Relaxed structures: Cmcm LaRh(010) on Fm-3m NaCl(100)

1 cell of LaRh(010) on 1 of NaCl(100), with [001] along [011]; the film is strained by −1.0% and −4.2% in the plane and +4.1% along its normal. The learned potential PET-MAD placed the film on the substrate, for up to three pairs of terminations. DFT then relaxed up to 6 Å on each side of the interface, with the rest of the substrate held and the rest of the film rigid, and the same atoms of each slab alone.

The interface (7 Cl, 4 La, 7 Na and 4 Rh atoms), relaxed in r2SCAN+rVV10:
22
Lattice="3.9255 0 0 0 3.9255 0 0 0 43.2" pbc="T T F"
Cl 1.966 1.96 7.209
Na 0.003 3.925 7.315
Na 1.974 1.968 10.023
Cl 0.003 3.925 10.054
Na 0 0 12.821
Cl 1.963 1.963 12.821
Cl 0 0 15.597
Na 1.963 1.963 15.597
Na 0 0 18.372
Cl 1.963 1.963 18.372
Na 1.965 1.963 21.122
Cl 0.003 0 21.184
Cl 1.967 1.964 23.891
Na 0.005 0.002 24.038
La 1.97 1.967 26.882
Rh 0.003 0.004 27.517
Rh 1.967 0.009 29.569
La 0.007 1.971 30.161
La 1.97 0.007 32.856
Rh 0.007 1.972 33.415
Rh 1.966 1.951 35.506
La 0.01 3.919 36.099

The slab of Fm-3m NaCl(100) alone (7 Cl and 7 Na atoms), relaxed in r2SCAN+rVV10:
14
Lattice="3.9255 0 0 0 3.9255 0 0 0 30.24" pbc="T T F"
Cl 1.966 1.96 6.739
Na 0.003 3.925 6.845
Na 1.974 1.968 9.553
Cl 0.003 3.925 9.584
Na 0 0 12.351
Cl 1.963 1.963 12.351
Cl 0 0 15.127
Na 1.963 1.963 15.127
Na 0 0 17.903
Cl 1.963 1.963 17.903
Cl 0.004 0.001 20.663
Na 1.967 1.963 20.704
Na 0.001 3.925 23.403
Cl 1.964 1.963 23.501

The strained slab of Cmcm LaRh(010) alone (4 La and 4 Rh atoms), relaxed in r2SCAN+rVV10:
8
Lattice="3.9255 0 0 0 3.9255 0 0 0 22.4" pbc="T T F"
La 1.994 1.976 6.536
Rh 0.023 0.004 7.171
Rh 1.987 0.018 9.217
La 0.027 1.98 9.809
La 1.99 0.019 12.494
Rh 0.027 1.984 13.053
Rh 1.986 1.963 15.145
La 0.03 0.005 15.738
